Relaxed structures from a DFT study of Zr on Al's site at the antiphase boundary on (112) in RuAl (Pm-3m)

They can include metastable forms and reference structures, such as a clean host or a free molecule. Learned potentials proposed many of the starting structures, and made any amorphous part.

A guest at one site (Al79Ru80Zr), relaxed in r2SCAN:
160
Lattice="8.4377 0 0 0 10.334 0 0 -1.3438 24.4593" pbc="T T T"
Al 2.109 1.096 0.57
Al 6.328 1.096 0.57
Ru 2.11 3.681 0.572
Ru 6.327 3.681 0.572
Al 2.109 6.264 0.57
Al 6.329 6.264 0.57
Ru 2.109 8.846 0.573
Ru 6.328 8.846 0.573
Ru 0 1.949 1.784
Ru 4.219 1.949 1.784
Al 0 4.535 1.777
Al 4.219 4.532 1.783
Ru 0 7.116 1.785
Ru 4.219 7.115 1.786
Al 0 9.7 1.783
Al 4.219 9.699 1.782
Ru 2.11 0.218 2.996
Ru 6.328 0.218 2.996
Al 2.11 2.802 2.996
Al 6.328 2.802 2.996
Ru 2.11 5.385 2.998
Ru 6.328 5.385 2.998
Al 2.11 7.969 2.999
Al 6.328 7.969 2.999
Al 0 1.077 4.208
Al 4.219 1.074 4.21
Ru 0 3.662 4.201
Ru 4.219 3.657 4.212
Al 0 6.243 4.213
Al 4.219 6.24 4.216
Ru 0 8.823 4.21
Ru 4.219 8.822 4.21
Ru 2.112 1.938 5.42
Ru 6.325 1.938 5.42
Al 2.109 4.517 5.432
Al 6.328 4.517 5.432
Ru 2.11 7.099 5.425
Ru 6.328 7.099 5.425
Al 2.109 9.686 5.424
Al 6.329 9.686 5.424
Ru 0 0.213 6.628
Ru 4.219 0.205 6.629
Al 0 2.799 6.622
Ru 0 5.377 6.638
Ru 4.219 5.371 6.64
Al 0 7.947 6.647
Al 4.219 7.946 6.646
Al 4.219 2.782 6.659
Al 2.121 1.045 7.846
Al 6.317 1.045 7.846
Ru 2.108 8.798 7.841
Ru 6.33 8.798 7.841
Ru 2.108 3.639 7.859
Ru 6.329 3.639 7.859
Al 2.108 6.204 7.872
Al 6.33 6.204 7.872
Al 0 4.499 9.038
Al 4.219 4.485 9.045
Al 0 9.64 8.997
Al 4.219 9.631 9.008
Ru 0 1.909 9.052
Ru 4.219 1.893 9.116
Ru 0 7.064 9.11
Ru 4.219 7.058 9.098
Al 2.116 2.706 10.232
Al 6.321 2.706 10.232
Al 2.123 7.847 10.21
Al 6.315 7.847 10.21
Ru 2.15 0.077 10.355
Ru 6.288 0.077 10.355
Ru 2.116 5.274 10.435
Ru 6.321 5.274 10.435
Al 4.219 6.19 11.45
Zr 0 0.969 11.492
Al 4.219 1.011 11.454
Al 0 6.156 11.453
Ru 0 8.697 11.516
Ru 4.219 8.768 11.546
Ru 0 3.64 11.557
Ru 4.219 3.618 11.573
Ru 2.106 9.341 12.82
Ru 6.331 9.341 12.82
Ru 2.115 4.142 12.859
Ru 6.322 4.142 12.859
Al 2.107 6.751 12.93
Al 6.331 6.751 12.93
Al 2.172 1.597 13.041
Al 6.266 1.597 13.041
Ru 0 2.484 14.009
Ru 4.219 2.496 14.021
Ru 0 7.642 13.961
Ru 4.219 7.646 13.966
Al 0 -0.133 14.207
Al 4.219 -0.115 14.17
Al 0 5.054 14.162
Al 4.219 5.066 14.167
Ru 2.114 0.683 15.322
Ru 6.324 0.683 15.322
Ru 2.108 5.857 15.273
Ru 6.33 5.857 15.273
Al 2.107 8.433 15.338
Al 6.331 8.433 15.338
Al 2.107 3.272 15.376
Al 6.331 3.272 15.376
Al 0 1.541 16.536
Al 4.219 1.537 16.539
Ru 0 4.122 16.549
Ru 4.219 4.116 16.542
Al 0 6.708 16.512
Al 4.219 6.706 16.514
Ru 0 9.273 16.548
Ru 4.219 9.268 16.534
Al 2.113 -0.203 17.748
Al 6.325 -0.203 17.748
Al 2.113 4.973 17.734
Al 6.325 4.973 17.734
Ru 2.108 7.543 17.746
Ru 6.329 7.543 17.746
Ru 2.109 2.38 17.763
Ru 6.329 2.38 17.763
Ru 0 0.647 18.967
Ru 4.219 0.648 18.968
Al 0 3.233 18.966
Al 4.219 3.235 18.963
Ru 0 5.817 18.96
Ru 4.219 5.819 18.962
Al 0 8.396 18.966
Al 4.219 8.399 18.958
Ru 2.11 -1.075 20.18
Ru 6.327 -1.075 20.18
Al 2.109 1.509 20.18
Al 6.329 1.509 20.18
Ru 2.11 4.098 20.177
Ru 6.328 4.098 20.177
Al 2.109 6.678 20.172
Al 6.329 6.678 20.172
Al 0 -0.219 21.392
Al 4.219 -0.218 21.392
Ru 0 2.367 21.392
Ru 4.219 2.367 21.39
Al 0 4.95 21.388
Al 4.219 4.95 21.39
Ru 0 7.532 21.39
Ru 4.219 7.533 21.389
Ru 2.11 0.635 22.604
Ru 6.328 0.635 22.604
Al 2.11 3.219 22.605
Al 6.328 3.219 22.605
Ru 2.109 5.803 22.601
Ru 6.328 5.803 22.601
Al 2.109 8.385 22.607
Al 6.328 8.385 22.607
Ru 0 -1.097 23.817
Ru 4.219 -1.097 23.816
Al 0 1.487 23.818
Al 4.219 1.487 23.817
Ru 0 4.072 23.814
Ru 4.219 4.071 23.816
Al 0 6.654 23.818
Al 4.219 6.654 23.818

A guest at one site (Al79Ru80Zr), relaxed in r2SCAN:
160
Lattice="8.4377 0 0 0 10.334 0 0 -1.3438 24.4593" pbc="T T T"
Al 2.109 1.097 0.57
Al 6.328 1.097 0.568
Ru 2.109 3.682 0.57
Ru 6.328 3.681 0.569
Al 2.109 6.267 0.563
Al 6.328 6.265 0.569
Ru 2.109 8.849 0.571
Ru 6.328 8.847 0.572
Ru 0 1.954 1.783
Ru 4.219 1.954 1.783
Al 4.22 4.539 1.779
Al 8.436 4.539 1.779
Ru 0 7.122 1.785
Ru 4.219 7.122 1.785
Al 0 9.705 1.783
Al 4.219 9.705 1.783
Ru 2.109 0.227 2.999
Ru 6.328 0.226 2.998
Al 2.109 2.812 2.997
Al 6.328 2.811 2.998
Ru 2.109 5.4 2.988
Ru 6.328 5.396 3
Al 2.109 7.98 3.001
Al 6.328 7.977 3.004
Al 0.001 1.089 4.212
Al 4.217 1.089 4.212
Ru 4.22 3.673 4.206
Ru 8.436 3.673 4.206
Al 0 6.255 4.218
Al 4.219 6.255 4.218
Ru 0 8.835 4.215
Ru 4.219 8.835 4.215
Ru 2.109 1.958 5.425
Ru 6.328 1.951 5.422
Al 6.328 4.536 5.437
Al 2.109 4.552 5.4
Ru 2.109 7.123 5.432
Ru 6.328 7.117 5.436
Al 2.109 9.699 5.428
Al 6.328 9.699 5.43
Ru 0.002 0.223 6.635
Ru 4.217 0.223 6.635
Al 4.231 2.807 6.634
Al 8.425 2.807 6.634
Ru 0.002 5.396 6.65
Ru 4.216 5.396 6.65
Al 0.002 7.969 6.663
Al 4.217 7.969 6.663
Al 6.328 1.045 7.842
Al 2.109 1.051 7.837
Ru 2.109 3.68 7.81
Ru 6.328 3.659 7.866
Al 6.328 6.235 7.89
Al 2.109 6.252 7.883
Ru 2.109 8.83 7.868
Ru 6.328 8.823 7.859
Al 4.234 4.533 9.05
Al 8.422 4.533 9.05
Al 4.228 9.671 9.039
Al 8.429 9.671 9.039
Ru 4.268 1.905 9.076
Ru 8.388 1.905 9.076
Ru 4.222 7.101 9.125
Ru 8.434 7.101 9.125
Al 2.109 7.887 10.245
Al 6.328 7.897 10.244
Zr 2.109 2.723 10.257
Al 6.328 2.734 10.251
Ru 2.109 0.085 10.422
Ru 6.328 0.141 10.434
Ru 6.328 5.311 10.465
Ru 2.109 5.372 10.465
Al 4.234 1.037 11.464
Al 8.422 1.037 11.464
Al 4.225 6.237 11.468
Al 8.431 6.237 11.468
Ru 4.252 3.661 11.575
Ru 8.405 3.661 11.575
Ru 4.222 8.818 11.557
Ru 8.435 8.818 11.557
Ru 2.109 9.258 12.838
Ru 6.328 9.275 12.844
Ru 2.109 4.109 12.894
Ru 6.328 4.119 12.884
Al 2.109 1.515 12.975
Al 6.328 1.54 12.958
Al 2.109 6.683 12.953
Al 6.328 6.703 12.954
Ru 4.222 2.451 13.968
Ru 8.434 2.451 13.968
Ru 0.001 7.619 13.957
Ru 4.218 7.619 13.957
Al 0 -0.136 14.155
Al 4.219 -0.136 14.155
Al 0.004 5.039 14.166
Al 4.215 5.039 14.166
Ru 2.109 0.647 15.283
Ru 6.328 0.647 15.281
Ru 2.109 5.83 15.299
Ru 6.328 5.819 15.285
Al 2.109 8.398 15.347
Al 6.328 8.396 15.347
Al 2.109 3.226 15.364
Al 6.328 3.226 15.361
Al 4.22 1.514 16.512
Al 8.437 1.514 16.512
Ru 0 4.088 16.535
Ru 4.219 4.088 16.535
Al 4.222 6.685 16.512
Al 8.434 6.685 16.512
Ru 0.001 9.253 16.529
Ru 4.218 9.253 16.529
Al 2.109 -0.225 17.733
Al 6.328 -0.225 17.73
Ru 2.109 2.35 17.75
Ru 6.328 2.351 17.749
Al 2.109 4.94 17.736
Al 6.328 4.943 17.733
Ru 2.109 7.522 17.748
Ru 6.328 7.522 17.747
Ru -0.001 0.63 18.955
Ru 4.22 0.63 18.955
Al 0.001 3.214 18.955
Al 4.218 3.214 18.955
Ru 0 5.799 18.954
Ru 4.219 5.799 18.954
Al 0 8.382 18.953
Al 4.218 8.382 18.953
Ru 2.109 -1.088 20.172
Ru 6.328 -1.088 20.172
Al 2.109 1.493 20.172
Al 6.328 1.494 20.172
Ru 2.109 4.079 20.173
Ru 6.328 4.079 20.171
Al 2.109 6.661 20.17
Al 6.328 6.661 20.17
Al 0 -0.228 21.384
Al 4.218 -0.228 21.384
Ru 0 2.355 21.385
Ru 4.219 2.355 21.385
Al 0 4.939 21.383
Al 4.219 4.939 21.383
Ru 0 7.522 21.384
Ru 4.219 7.522 21.384
Ru 2.109 0.627 22.6
Ru 6.328 0.627 22.598
Al 2.109 3.211 22.602
Al 6.328 3.211 22.601
Ru 2.109 5.796 22.596
Ru 6.328 5.795 22.598
Al 2.109 8.378 22.602
Al 6.328 8.377 22.603
Ru 0 -1.1 23.813
Ru 4.219 -1.1 23.813
Al 0 1.485 23.814
Al 4.219 1.485 23.814
Ru -0.001 4.069 23.812
Ru 4.22 4.069 23.812
Al 0 6.651 23.815
Al 4.219 6.651 23.815

A guest at one site (Al79Ru80Zr), relaxed in r2SCAN:
160
Lattice="8.4377 0 0 0 10.334 0 0 -1.3438 24.4593" pbc="T T T"
Al 2.109 1.099 0.567
Al 6.328 1.099 0.567
Ru 2.109 3.682 0.568
Ru 6.328 3.682 0.568
Al 2.11 6.267 0.563
Al 6.327 6.267 0.563
Ru 2.11 8.85 0.568
Ru 6.328 8.85 0.568
Ru 0 1.962 1.781
Ru 4.219 1.96 1.783
Al 0 4.547 1.778
Al 4.219 4.545 1.777
Ru 0 7.134 1.77
Ru 4.219 7.129 1.784
Al 0 9.715 1.779
Al 4.219 9.711 1.783
Ru 2.11 0.238 2.999
Ru 6.328 0.238 2.999
Al 2.108 2.822 2.999
Al 6.33 2.822 2.999
Ru 2.112 5.409 2.991
Ru 6.326 5.409 2.991
Al 2.11 7.989 3
Al 6.327 7.989 3
Al 0 1.104 4.209
Al 4.219 1.104 4.215
Ru 0 3.691 4.208
Ru 4.219 3.685 4.204
Al 0 6.287 4.178
Al 4.219 6.271 4.218
Ru 0 8.859 4.209
Ru 4.219 8.854 4.216
Ru 2.103 1.966 5.428
Ru 6.334 1.966 5.428
Al 2.12 4.557 5.413
Al 6.317 4.557 5.413
Ru 2.109 7.141 5.433
Ru 6.329 7.141 5.433
Al 2.108 9.721 5.439
Al 6.33 9.721 5.439
Ru 4.219 0.25 6.646
Ru 0 0.26 6.645
Al 0 2.825 6.635
Al 4.219 2.806 6.621
Ru 4.219 5.419 6.649
Ru 0 5.454 6.581
Al 0 8.023 6.655
Al 4.219 8.001 6.666
Ru 2.166 3.667 7.832
Ru 6.272 3.667 7.832
Al 2.122 1.082 7.888
Al 6.316 1.082 7.888
Al 2.132 6.285 7.88
Al 6.306 6.285 7.88
Ru 2.112 8.862 7.871
Ru 6.326 8.862 7.871
Zr 0 4.554 9.043
Ru 0 1.904 9.109
Ru 4.219 1.98 9.126
Al 4.219 4.573 9.07
Ru 4.219 7.144 9.138
Ru 0 7.207 9.134
Al 0 9.728 9.053
Al 4.219 9.735 9.058
Al 2.112 2.749 10.263
Al 6.326 2.749 10.263
Al 2.122 7.938 10.263
Al 6.315 7.938 10.263
Ru 2.11 0.175 10.465
Ru 6.328 0.175 10.465
Ru 2.154 5.367 10.5
Ru 6.284 5.367 10.5
Al 0 1.093 11.463
Al 4.219 1.117 11.458
Al 0 6.287 11.481
Al 4.219 6.315 11.492
Ru 0 3.666 11.634
Ru 4.219 3.703 11.574
Ru 0 8.867 11.563
Ru 4.219 8.879 11.566
Ru 2.107 9.232 12.849
Ru 6.331 9.232 12.849
Ru 2.12 4.053 12.871
Ru 6.318 4.053 12.871
Al 2.104 1.479 12.954
Al 6.333 1.479 12.954
Al 2.108 6.65 12.96
Al 6.33 6.65 12.96
Ru 4.219 2.41 13.945
Ru 0 7.578 13.943
Ru 4.219 7.585 13.948
Ru 0 2.402 13.983
Al 4.219 -0.167 14.147
Al 0 -0.171 14.152
Al 0 4.998 14.161
Al 4.219 5.002 14.16
Ru 2.111 0.609 15.28
Ru 6.327 0.609 15.28
Ru 2.111 5.778 15.28
Ru 6.327 5.778 15.28
Al 2.109 8.357 15.343
Al 6.329 8.357 15.343
Al 2.115 3.187 15.354
Al 6.323 3.187 15.354
Al 0 1.478 16.511
Al 4.219 1.484 16.503
Ru 0 4.053 16.53
Ru 4.219 4.057 16.531
Al 0 6.65 16.502
Al 4.219 6.653 16.505
Ru 0 9.219 16.526
Ru 4.219 9.222 16.525
Al 2.109 -0.254 17.727
Al 6.329 -0.254 17.727
Ru 2.11 2.323 17.745
Ru 6.327 2.323 17.745
Al 2.109 4.913 17.729
Al 6.329 4.913 17.729
Ru 2.109 7.491 17.74
Ru 6.329 7.491 17.74
Ru 4.219 0.608 18.949
Ru 0 5.776 18.949
Ru 4.219 5.776 18.949
Al 0 8.358 18.949
Al 4.219 8.358 18.947
Ru 0 0.607 18.952
Al 0 3.19 18.951
Al 4.219 3.191 18.952
Ru 2.11 -1.106 20.167
Ru 6.328 -1.106 20.167
Al 2.11 1.475 20.168
Al 6.328 1.475 20.168
Ru 2.109 4.061 20.168
Ru 6.329 4.061 20.168
Al 2.109 6.643 20.166
Al 6.329 6.643 20.166
Al 0 -0.242 21.381
Al 4.219 -0.242 21.38
Ru 0 2.341 21.381
Ru 4.219 2.34 21.381
Al 0 4.926 21.38
Al 4.219 4.924 21.379
Ru 0 7.51 21.378
Ru 4.219 7.508 21.379
Ru 2.11 0.618 22.596
Ru 6.328 0.618 22.596
Al 2.11 3.202 22.598
Al 6.328 3.202 22.598
Ru 2.111 5.786 22.594
Ru 6.327 5.786 22.594
Al 2.109 8.369 22.598
Al 6.329 8.369 22.598
Ru 0 -1.103 23.808
Ru 4.219 -1.103 23.811
Al 0 1.48 23.812
Al 4.219 1.481 23.811
Ru 0 4.065 23.808
Ru 4.219 4.065 23.808
Al 0 6.65 23.805
Al 4.219 6.648 23.811

A guest at one site (Al79Ru80Zr), relaxed in r2SCAN:
160
Lattice="8.4377 0 0 0 10.334 0 0 -1.3438 24.4593" pbc="T T T"
Ru 2.168 3.654 0.532
Ru 6.269 3.654 0.532
Al 2.122 1.079 0.563
Al 6.316 1.079 0.563
Al 2.122 6.272 0.563
Al 6.316 6.272 0.563
Ru 2.112 8.846 0.572
Ru 6.326 8.846 0.572
Ru 0 1.893 1.79
Ru 4.219 1.961 1.79
Zr 0 4.546 1.793
Al 4.219 4.548 1.79
Ru 4.219 7.134 1.796
Ru 0 7.201 1.795
Al 0 9.714 1.79
Al 4.219 9.715 1.79
Ru 2.112 0.245 3.016
Ru 6.326 0.245 3.016
Al 2.121 2.82 3.023
Al 6.317 2.82 3.023
Al 2.122 8.012 3.023
Al 6.316 8.012 3.023
Ru 2.169 5.438 3.055
Ru 6.268 5.438 3.055
Al 0 1.092 4.245
Al 4.219 1.113 4.233
Ru 4.219 3.693 4.238
Al 0 6.281 4.247
Ru 0 8.854 4.236
Ru 4.219 8.87 4.241
Ru 0 3.664 4.314
Al 4.219 6.306 4.272
Ru 2.11 1.974 5.46
Ru 6.328 1.974 5.46
Al 2.121 4.562 5.478
Al 6.316 4.562 5.478
Ru 2.103 7.15 5.464
Ru 6.335 7.15 5.464
Al 2.106 9.73 5.456
Al 6.332 9.73 5.456
Ru 0 0.257 6.675
Ru 4.219 0.262 6.666
Al 0 2.823 6.72
Al 4.219 2.842 6.683
Ru 0 5.427 6.672
Ru 4.219 5.432 6.68
Al 0 8.008 6.688
Al 4.219 8.008 6.683
Al 2.111 1.102 7.91
Al 6.327 1.102 7.91
Ru 2.111 3.696 7.893
Ru 6.327 3.696 7.893
Al 2.107 6.269 7.911
Al 6.331 6.269 7.911
Ru 2.109 8.866 7.886
Ru 6.328 8.866 7.886
Ru 0 1.971 9.145
Ru 4.219 1.974 9.136
Al 0 4.564 9.069
Al 4.219 4.564 9.07
Ru 0 7.143 9.137
Ru 4.219 7.142 9.135
Al 0 9.729 9.07
Al 4.219 9.732 9.065
Al 2.11 2.752 10.266
Al 6.328 2.752 10.266
Al 2.111 7.92 10.261
Al 6.327 7.92 10.261
Ru 2.11 0.173 10.467
Ru 6.327 0.173 10.467
Ru 2.11 5.341 10.466
Ru 6.328 5.341 10.466
Al 0 1.1 11.465
Al 4.219 1.106 11.459
Al 0 6.27 11.459
Al 4.219 6.274 11.458
Ru 0 3.691 11.559
Ru 4.219 3.695 11.558
Ru 0 8.859 11.558
Ru 4.219 8.862 11.558
Ru 2.109 4.058 12.841
Ru 6.328 4.058 12.841
Ru 2.109 9.226 12.84
Ru 6.328 9.226 12.84
Al 2.11 1.481 12.942
Al 6.327 1.481 12.942
Al 2.109 6.648 12.939
Al 6.329 6.648 12.939
Ru 0 2.41 13.935
Ru 4.219 2.411 13.934
Ru 0 7.579 13.933
Ru 4.219 7.579 13.932
Al 0 -0.169 14.137
Al 4.219 -0.169 14.137
Al 0 4.999 14.136
Al 4.219 4.999 14.135
Ru 2.11 0.61 15.264
Ru 6.328 0.61 15.264
Al 2.109 3.188 15.33
Al 6.329 3.188 15.33
Ru 2.11 5.778 15.262
Ru 6.327 5.778 15.262
Al 2.109 8.355 15.33
Al 6.329 8.355 15.33
Al 0 1.483 16.487
Al 4.219 1.483 16.487
Ru 0 4.055 16.511
Ru 4.219 4.054 16.509
Al 4.219 6.65 16.486
Al 0 6.653 16.48
Ru 0 9.222 16.51
Ru 4.219 9.221 16.512
Al 2.11 -0.254 17.712
Al 6.328 -0.254 17.712
Ru 2.109 2.323 17.725
Ru 6.329 2.323 17.725
Al 2.111 4.913 17.708
Al 6.327 4.913 17.708
Ru 2.11 7.491 17.726
Ru 6.327 7.491 17.726
Ru 0 0.607 18.932
Ru 4.219 0.606 18.935
Al 0 3.191 18.934
Al 4.219 3.19 18.93
Ru 0 5.78 18.921
Ru 4.219 5.775 18.933
Al 0 8.36 18.932
Al 4.219 8.356 18.937
Ru 2.112 4.062 20.146
Ru 6.326 4.062 20.146
Al 2.106 1.474 20.152
Al 6.331 1.474 20.152
Al 2.11 6.64 20.153
Al 6.327 6.64 20.153
Ru 2.11 9.225 20.153
Ru 6.328 9.225 20.153
Al 0 4.939 21.33
Al 0 -0.244 21.363
Al 4.219 -0.245 21.368
Ru 0 2.343 21.366
Ru 4.219 2.336 21.356
Al 4.219 4.922 21.369
Ru 0 7.513 21.363
Ru 4.219 7.507 21.371
Ru 2.103 0.611 22.581
Ru 6.335 0.611 22.581
Al 2.122 3.2 22.569
Al 6.316 3.2 22.569
Ru 2.109 5.786 22.585
Ru 6.329 5.786 22.585
Al 2.106 8.365 22.592
Al 6.332 8.365 22.592
Ru 0 4.091 23.73
Ru 0 -1.1 23.804
Ru 4.219 -1.116 23.8
Al 0 1.474 23.795
Al 4.219 1.451 23.77
Ru 4.219 4.061 23.803
Al 4.219 6.643 23.809
Al 0 6.665 23.798

A guest at one site (Al79Ru80Zr), relaxed in r2SCAN:
160
Lattice="8.4377 0 0 0 10.334 0 0 -1.3438 24.4593" pbc="T T T"
Zr 2.109 1.102 0.575
Al 6.328 1.101 0.574
Ru 6.328 3.688 0.579
Ru 2.109 3.755 0.578
Al 2.109 6.268 0.574
Al 6.328 6.268 0.574
Ru 2.109 8.782 0.574
Ru 6.328 8.848 0.574
Ru 4.278 1.994 1.837
Ru 8.378 1.994 1.837
Al 4.231 4.569 1.801
Al 8.425 4.569 1.801
Ru 4.221 7.136 1.798
Ru 8.435 7.136 1.798
Al 4.231 9.71 1.802
Al 8.425 9.71 1.802
Ru 6.328 0.246 3.022
Al 2.109 2.833 3.032
Ru 2.109 5.407 3.021
Ru 6.328 5.423 3.025
Al 2.109 7.977 3.03
Al 6.328 7.998 3.019
Ru 2.109 0.217 3.097
Al 6.328 2.857 3.057
Ru 0.007 3.697 4.244
Ru 4.212 3.697 4.244
Al 0.003 6.279 4.235
Al 4.216 6.279 4.235
Ru 0 8.857 4.24
Ru 4.219 8.857 4.24
Al 4.232 1.111 4.258
Al 8.425 1.111 4.258
Ru 2.109 1.974 5.46
Ru 6.328 1.982 5.471
Al 2.109 4.562 5.464
Al 6.328 4.564 5.458
Ru 2.109 7.138 5.464
Ru 6.328 7.145 5.457
Al 2.109 9.712 5.496
Al 6.328 9.731 5.457
Ru 4.22 0.26 6.676
Ru 8.436 0.26 6.676
Al 0.003 2.839 6.684
Al 4.216 2.839 6.684
Ru 0 5.431 6.669
Ru 4.219 5.431 6.669
Al 0 8.007 6.683
Al 4.219 8.007 6.683
Al 2.109 1.102 7.909
Al 6.328 1.102 7.91
Ru 2.109 3.698 7.887
Ru 6.328 3.699 7.884
Al 2.109 6.267 7.911
Al 6.328 6.27 7.907
Ru 2.109 8.86 7.897
Ru 6.328 8.864 7.884
Ru 0 1.975 9.134
Ru 4.219 1.975 9.134
Al 4.22 4.563 9.065
Al 8.437 4.563 9.065
Ru 0 7.14 9.134
Ru 4.219 7.14 9.134
Al 4.22 9.729 9.069
Al 8.437 9.729 9.069
Al 2.109 2.752 10.259
Al 6.328 2.754 10.259
Al 2.109 7.917 10.266
Al 6.328 7.92 10.259
Ru 2.109 0.173 10.462
Ru 6.328 0.173 10.464
Ru 2.109 5.34 10.464
Ru 6.328 5.34 10.463
Al 0.001 1.104 11.456
Al 4.218 1.104 11.456
Al 0 6.271 11.456
Al 4.219 6.271 11.456
Ru 0 3.693 11.555
Ru 4.219 3.693 11.555
Ru 0 8.859 11.556
Ru 4.219 8.859 11.556
Ru 2.109 4.058 12.837
Ru 6.328 4.058 12.837
Ru 2.109 9.225 12.838
Ru 6.328 9.224 12.838
Al 2.109 1.48 12.938
Al 6.328 1.479 12.936
Al 2.109 6.647 12.937
Al 6.328 6.646 12.939
Ru 4.22 2.411 13.93
Ru 8.437 2.411 13.93
Ru 0 7.577 13.931
Ru 4.219 7.577 13.931
Al 0 -0.169 14.134
Al 4.219 -0.169 14.134
Al 0 4.998 14.134
Al 4.219 4.998 14.134
Ru 2.109 0.609 15.26
Ru 6.328 0.61 15.259
Al 2.109 3.19 15.322
Al 6.328 3.188 15.328
Ru 2.109 5.777 15.259
Ru 6.328 5.776 15.261
Al 2.109 8.354 15.328
Al 6.328 8.354 15.328
Al -0.001 1.483 16.481
Al 4.219 1.483 16.481
Ru -0.001 4.054 16.508
Ru 4.22 4.054 16.508
Al 0 6.65 16.485
Al 4.219 6.65 16.485
Ru 0 9.22 16.507
Ru 4.219 9.22 16.507
Al 2.109 -0.255 17.709
Al 6.328 -0.255 17.707
Ru 2.109 2.327 17.712
Ru 6.328 2.323 17.724
Al 2.109 4.914 17.707
Al 6.328 4.911 17.712
Ru 2.109 7.488 17.722
Ru 6.328 7.488 17.725
Ru 4.221 0.609 18.925
Ru 8.435 0.609 18.925
Al -0.001 3.189 18.933
Al 4.219 3.189 18.933
Ru 0 5.772 18.932
Ru 4.219 5.772 18.932
Al 0.003 8.356 18.932
Al 4.216 8.356 18.932
Al 2.109 1.489 20.116
Ru 2.109 4.065 20.147
Al 2.109 6.641 20.148
Ru 6.328 9.222 20.141
Ru 2.109 -1.105 20.15
Al 6.328 1.471 20.154
Ru 6.328 4.059 20.155
Al 6.328 6.639 20.153
Al 4.231 -0.244 21.348
Al 8.425 -0.244 21.348
Ru 0 2.341 21.367
Ru 4.219 2.341 21.367
Al 0.003 4.921 21.371
Al 4.215 4.921 21.371
Ru 0.006 7.501 21.363
Ru 4.212 7.501 21.363
Ru 2.109 0.644 22.513
Ru 6.328 0.615 22.586
Al 2.109 3.218 22.582
Al 6.328 3.196 22.594
Ru 2.109 5.788 22.587
Ru 6.328 5.772 22.584
Al 6.328 8.337 22.555
Al 2.109 8.362 22.579
Ru 4.278 -1.132 23.77
Ru 8.379 -1.132 23.77
Al 4.231 1.487 23.805
Al 8.425 1.487 23.805
Ru 4.221 4.061 23.809
Ru 8.435 4.061 23.809
Al 4.231 6.628 23.806
Al 8.426 6.628 23.806
